Relaxed surfaces of In13P11S3 (P3)

Miller indices refer to the conventional cell with roughly a = 11.0 Å, c = 6.8 Å. A slab's termination, or an adsorbate's site, needn't be the most stable one. Unless it was free, the lattice is the bulk crystal's, which may come from another functional.

A (10-10) slab (26 In, 22 P and 6 S atoms), relaxed in r2SCAN with the first 27 atoms held:
54
Lattice="6.7843 0 0 0 10.9786 0 0 0 32.5132" pbc="T T F"
S 5.951 4.682 11.748
In 3.391 4.738 11.864
P 2.542 9.398 12.679
In 6.775 9.456 12.683
In 3.344 0.792 13.108
P 5.908 0.851 13.107
P 2.35 5.489 14.007
In 3.391 7.721 14.428
S 5.951 7.849 14.438
In 0 1.602 15.388
P 2.55 1.611 15.384
In 3.391 4.009 15.73
S 5.951 3.936 15.835
In 0 8.629 16.684
P 2.55 8.62 16.678
In 3.366 0 17.177
P 5.923 0 17.177
P 2.542 4.685 18.057
In 6.775 4.652 18.105
P 5.908 7.029 18.475
In 3.344 7.059 18.525
In 0 0.748 19.458
P 2.55 0.747 19.468
In 3.344 3.128 19.897
P 5.908 3.099 19.948
In 6.775 7.848 20.741
P 2.542 7.874 20.794
P 2.645 3.016 6.97
P 6.005 5.629 7.52
In 0.304 3.39 7.69
In 3.653 5.012 8.07
P 2.645 10.062 8.291
In 3.297 1.468 8.915
P 5.902 1.547 8.993
In 0.318 10.309 9.033
In 6.778 6.217 9.876
P 2.561 6.271 9.965
In 3.329 8.706 10.322
P 5.907 8.579 10.438
P 2.571 2.365 11.242
In 0.015 2.377 11.281
In 3.358 10.212 21.347
S 5.935 10.177 21.258
In -0.001 3.918 22.249
P 2.569 3.904 22.205
P 5.936 6.342 22.605
In 3.355 6.297 22.695
In 3.784 2.079 23.532
P 2.439 10.973 23.604
S 6.031 2.564 24.145
In 0.321 7.564 24.509
In 3.745 9.205 24.802
P 2.66 6.948 25.052
S 5.99 9.325 25.683

A (10-10) slab (26 In, 22 P and 6 S atoms), relaxed in r2SCAN with the first 27 atoms held:
54
Lattice="6.7843 0 0 0 10.9786 0 0 0 32.5404" pbc="T T F"
In 3.366 0 11.668
P 5.923 0 11.668
P 2.542 4.685 12.548
In 6.775 4.652 12.596
P 5.908 7.029 12.966
In 3.344 7.059 13.016
In 0 0.748 13.949
P 2.55 0.747 13.959
In 3.344 3.128 14.388
P 5.908 3.099 14.439
In 6.775 7.848 15.232
P 2.542 7.874 15.285
S 5.951 10.172 15.747
In 3.391 10.227 15.863
P 2.542 3.909 16.678
In 6.775 3.967 16.682
In 3.344 6.281 17.107
P 5.908 6.34 17.106
P 2.35 0 18.006
In 3.391 2.232 18.427
S 5.951 2.36 18.437
In 0 7.091 19.387
P 2.55 7.101 19.382
In 3.391 9.498 19.729
S 5.951 9.426 19.834
In 0 3.139 20.682
P 2.55 3.131 20.676
P 2.602 9.328 6.944
P 5.965 1.014 7.473
In 0.28 9.765 7.694
In 3.619 0.353 7.997
P 2.601 5.399 8.237
In 3.337 7.705 8.813
S 5.968 7.87 8.928
In 6.75 1.606 9.82
P 2.539 1.641 9.896
In 3.393 4.074 10.169
S 5.971 3.953 10.337
P 2.565 8.606 11.148
In 0.012 8.624 11.187
In 3.366 5.48 21.155
P 5.926 5.494 21.197
P 2.534 10.215 22.067
In 6.756 10.04 22.16
P 5.903 1.497 22.45
In 3.336 1.632 22.61
In 6.748 6.409 23.437
In 3.677 8.476 23.442
P 2.53 6.241 23.489
P 6.014 8.703 24.196
In 0.346 2.657 24.3
P 2.634 2.118 25.026
In 3.428 4.545 25.234
S 6.01 4.675 25.197

A (11-20) slab (26 In, 22 P and 6 S atoms), relaxed in r2SCAN with the first 20 atoms held:
54
Lattice="6.7843 0 0 0 19.0154 0 0 0 25.359" pbc="T T F"
S 5.951 7.249 11.116
In 3.391 7.364 11.061
P 2.542 13.557 11.113
In 6.775 13.605 11.146
In 3.391 11.23 11.79
In 6.775 17.691 11.832
S 5.951 11.336 11.862
P 2.542 17.687 11.89
In 0 2.676 12.659
P 2.55 2.67 12.668
In 3.344 15.397 12.671
P 5.908 15.448 12.7
S 5.951 0.431 13.439
In 6.775 6.734 13.439
P 2.542 6.787 13.414
In 3.391 0.421 13.566
In 3.344 4.518 14.229
In 0 10.888 14.197
P 2.55 10.884 14.187
P 5.908 4.467 14.259
P 2.693 12.26 6.978
S 5.99 9.836 7.585
P 2.687 16.356 7.721
In 0.38 11.911 7.773
In 3.754 10.411 8.311
In 0.359 16.126 8.432
P 2.701 1.43 8.485
P 5.914 13.936 8.749
In 3.304 14.075 8.674
In 0.362 1.268 9.162
P 2.692 5.543 9.359
In 3.29 18.149 9.441
P 5.901 18.102 9.447
In 0.362 5.343 10.052
In 3.285 3.212 10.226
P 2.423 9.53 10.219
P 5.894 3.161 10.281
P 5.919 8.598 14.942
In 3.338 8.607 15.067
In 6.748 14.854 15.109
P 2.563 14.996 15.096
In 3.751 12.793 15.308
P 2.416 19.003 15.9
P 6.093 12.556 15.991
In 3.848 16.979 16.104
P 2.566 4.052 16.645
In 6.75 4.074 16.707
S 6.104 16.614 16.712
In 3.817 1.822 16.83
In 0.285 7.706 17.037
S 6.091 1.851 17.505
P 2.635 8.376 17.509
In 3.69 6.112 17.613
P 6.042 5.882 18.375

A (12-30) slab (39 In, 33 P and 9 S atoms), relaxed in r2SCAN with the first 27 atoms held:
81
Lattice="6.7843 0 0 0 29.0465 0 0 0 22.9012" pbc="T T F"
P 2.35 2.075 10.815
P 2.542 6.203 10.84
P 2.542 10.405 10.821
In 6.775 10.399 10.764
In 0 14.483 10.82
P 2.55 14.479 10.83
In 6.775 18.615 10.82
P 2.542 18.662 10.785
In 0 22.838 10.778
P 2.55 22.832 10.77
In 0 26.996 10.847
P 2.55 27.006 10.846
In 6.775 6.257 10.863
In 3.391 4.046 11.943
P 5.908 20.74 11.947
S 5.951 0.009 12.034
In 3.391 0.112 11.959
S 5.951 4.163 11.995
In 3.344 8.304 12.022
P 5.908 8.36 12.04
S 5.951 12.426 12.01
In 3.344 16.588 12.014
In 3.344 20.752 12.004
In 3.366 24.897 12.013
P 5.923 24.897 12.013
In 3.391 12.44 12.138
P 5.908 16.544 12.052
P 2.557 20.749 6.939
P 2.69 0.044 7.012
P 2.688 4.116 7.012
P 2.681 8.285 6.984
P 2.694 12.45 6.958
P 2.675 16.621 7.016
P 2.664 24.907 7.006
In 0.373 0.03 7.745
In 0.351 8.26 7.707
In 0.358 12.458 7.658
In 0.374 4.135 7.758
In 0.363 16.618 7.768
In 0.359 24.944 7.775
S 5.814 2.085 7.884
In 3.285 18.822 8.229
In 3.272 22.693 8.197
In 3.269 6.207 8.345
In 3.282 10.381 8.324
In 3.284 14.536 8.324
In 3.263 26.981 8.33
P 5.892 10.366 8.351
P 5.888 14.509 8.408
S 5.928 22.91 8.44
In 3.267 2.076 8.458
P 5.875 6.187 8.455
S 5.94 18.645 8.466
P 5.866 27.04 8.461
P 2.53 0.027 14.422
P 2.535 4.188 14.399
In 6.728 20.628 14.352
In 6.734 25.044 14.41
In 6.72 4.172 14.451
In 6.755 8.256 14.506
P 2.569 8.36 14.478
P 2.426 12.44 14.52
P 2.566 16.507 14.491
In 6.755 16.646 14.505
P 2.535 20.681 14.494
P 2.537 24.958 14.504
In 6.716 29.039 14.482
In 3.744 2.122 15.116
In 3.781 6.26 15.112
In 3.856 10.49 15.088
In 3.863 14.371 15.105
In 3.634 22.814 15.083
In 3.779 18.567 15.178
In 3.776 27.054 15.187
S 6.03 22.828 15.566
S 6.119 10.291 15.743
P 6.096 2.08 15.778
S 6.1 14.67 15.819
P 6.112 6.196 15.852
P 6.121 18.728 15.885
P 6.116 26.977 15.908

A (41-50) slab (65 In, 55 P and 15 S atoms), relaxed in r2SCAN with the first 27 atoms held:
135
Lattice="6.7843 0 0 0 50.31 0 0 0 22.8544" pbc="T T F"
In 3.391 22.705 11.32
S 5.951 1.179 11.418
P 2.55 3.548 11.422
In 0 3.556 11.416
In 3.391 8.509 11.44
P 2.35 10.781 11.432
P 5.908 15.506 11.439
In 3.344 15.563 11.427
In 6.775 17.916 11.407
P 2.542 17.974 11.4
S 5.951 22.781 11.423
P 2.542 25.125 11.442
In 3.344 29.955 11.426
P 5.908 29.973 11.371
In 0 32.374 11.407
P 2.55 32.373 11.397
In 3.344 37.134 11.442
In 6.775 39.577 11.399
In 3.366 44.321 11.432
P 5.923 44.321 11.432
In 3.391 1.128 11.535
S 5.951 8.382 11.455
In 6.775 25.159 11.489
P 5.908 37.173 11.485
P 2.542 39.554 11.453
In 0 46.722 11.472
P 2.55 46.731 11.476
S 5.964 22.775 6.89
P 2.61 39.609 7.024
P 2.668 46.936 6.999
P 5.999 1.074 7.054
P 2.623 3.755 7.05
P 2.6 10.992 7.139
P 5.989 15.449 7.067
P 2.626 18.145 7.093
P 2.642 25.249 7.092
S 5.953 29.553 7.127
P 2.528 32.4 7.057
P 5.978 36.895 7.125
P 5.984 8.344 7.204
S 5.942 44.367 7.302
In 0.19 46.7 7.514
In 3.755 30.394 7.612
In 3.65 1.583 7.708
In 0.269 3.257 7.67
In 3.642 15.964 7.719
In 0.294 17.589 7.732
In 3.719 23.074 7.737
In 3.613 37.411 7.704
In 0.266 39.076 7.657
In 3.504 44.746 7.747
In 3.602 8.801 7.761
In 0.315 24.704 7.752
In 0.287 10.476 7.891
In 3.339 33.439 9.128
In 0.012 28.725 9.241
In 6.744 0.079 9.274
In 3.341 4.768 9.296
P 5.917 4.78 9.341
In 6.744 7.203 9.344
P 2.532 14.355 9.33
In 6.745 14.407 9.267
In 3.367 19.275 9.287
P 2.417 21.608 9.279
In 3.349 26.343 9.278
P 2.573 28.768 9.319
In 3.341 40.601 9.261
P 5.916 40.715 9.251
P 2.549 43.079 9.313
In 3.309 47.91 9.317
P 2.531 0.028 9.368
P 2.532 7.193 9.39
In 3.353 11.92 9.417
S 5.923 12.033 9.44
S 5.97 19.149 9.352
P 5.929 26.273 9.392
S 5.935 33.536 9.37
P 2.512 35.875 9.375
In 6.722 35.926 9.374
In 6.772 43.097 9.375
P 5.891 47.975 9.432
S 5.913 12.046 13.45
In 6.771 28.742 13.403
P 5.903 33.641 13.446
P 5.916 4.674 13.528
In 6.74 7.116 13.532
P 2.531 7.151 13.464
In 3.345 11.916 13.454
P 2.53 14.358 13.535
P 5.904 19.187 13.451
P 2.544 21.564 13.469
In 6.758 21.604 13.538
P 2.547 28.697 13.545
In 3.324 33.618 13.515
S 5.931 40.717 13.457
P 2.516 43.071 13.48
P 2.419 0.03 13.583
In 3.333 4.719 13.587
In 6.746 14.418 13.62
In 3.325 19.129 13.563
In 3.349 26.24 13.595
P 5.924 26.354 13.614
P 2.58 36.039 13.625
In 0.024 36.101 13.648
In 6.728 43.08 13.567
S 5.966 47.894 13.559
In 3.371 48.002 13.619
In 3.333 40.621 13.7
In 0.276 10.434 14.946
In 3.721 1.478 15.133
In 3.592 8.765 15.094
In 0.248 17.653 15.143
In 3.504 30.375 15.101
In 0.309 32.218 15.066
In 3.612 44.652 15.124
In 0.268 46.264 15.139
In 0.323 3.114 15.167
In 3.627 15.942 15.173
In 3.653 23.082 15.152
In 0.291 24.768 15.229
In 3.799 37.657 15.322
S 5.951 30.003 15.517
P 5.975 8.304 15.647
P 2.584 10.957 15.712
P 2.654 3.665 15.799
P 5.99 15.483 15.809
P 2.6 18.131 15.802
P 6.011 22.585 15.776
P 2.641 32.551 15.838
S 5.954 36.725 15.834
P 2.541 39.656 15.81
P 5.959 44.118 15.765
P 2.602 46.837 15.773
P 2.645 25.261 15.85
S 5.958 1.194 16.014

A (21-30) slab (39 In, 33 P and 9 S atoms), relaxed in r2SCAN with the first 30 atoms held:
81
Lattice="6.7843 0 0 0 29.0465 0 0 0 24.9971" pbc="T T F"
In 3.344 5.337 10.602
P 5.908 5.382 10.64
P 2.35 18.673 10.764
S 5.951 16.302 11.129
In 3.391 16.426 11.097
In 0 0.621 11.248
P 2.55 0.619 11.238
In 3.344 27.276 11.613
P 5.908 27.286 11.555
In 0 11.52 11.78
P 2.55 11.513 11.787
S 5.951 9.168 12.121
In 3.391 9.134 12.245
P 2.542 22.497 12.319
In 6.775 22.538 12.36
In 3.391 20.085 12.543
S 5.951 20.175 12.634
In 0 4.457 12.856
P 2.55 4.467 12.859
In 3.366 2.075 13.159
P 5.923 2.075 13.159
P 2.542 15.414 13.298
In 6.775 15.358 13.313
In 3.344 13.032 13.669
P 5.908 12.977 13.689
In 6.775 26.421 13.805
P 2.542 26.406 13.861
In 3.344 24.01 14.196
P 5.908 24.054 14.234
P 2.35 8.299 14.357
P 2.486 0.077 7.023
S 5.938 26.318 7.439
P 2.657 11.146 7.476
P 6.013 8.47 7.841
In 3.757 27.243 7.821
P 2.598 21.951 8.005
In 0.315 10.697 8.139
S 5.906 19.478 8.246
In 3.673 9.085 8.431
P 2.663 4.01 8.534
In 0.267 21.528 8.742
In 3.272 1.531 8.836
In 3.64 19.893 8.998
S 5.932 1.543 9.08
P 2.689 15.001 9.063
In 0.345 3.688 9.214
P 5.901 12.46 9.538
In 3.296 12.575 9.524
In 0.01 25.735 9.627
In 0.363 14.641 9.716
P 2.57 25.799 9.706
In 3.324 23.376 9.99
P 5.907 23.338 10.123
In 6.771 7.756 10.16
P 2.554 7.745 10.269
In 3.376 6.038 14.745
S 5.978 5.929 14.754
P 2.551 19.275 14.847
In 6.763 19.321 14.902
P 5.912 16.911 15.154
In 3.329 16.871 15.281
In 6.728 1.253 15.43
P 2.535 1.247 15.506
In 3.549 28.015 15.46
In 3.735 9.861 15.7
S 6.008 27.867 15.789
P 2.529 12.104 15.943
In 6.713 12.094 16.013
In 0.283 22.726 16.07
In 3.65 21.069 16.243
S 6.008 9.769 16.395
In 0.324 4.607 16.545
P 2.638 23.333 16.575
In 3.696 3.078 16.846
P 6.004 20.652 16.948
In 0.262 15.605 17.029
P 2.64 5.298 17.116
In 3.661 13.923 17.298
P 6.035 2.557 17.506
P 2.612 16.168 17.626
P 6.016 13.56 17.995
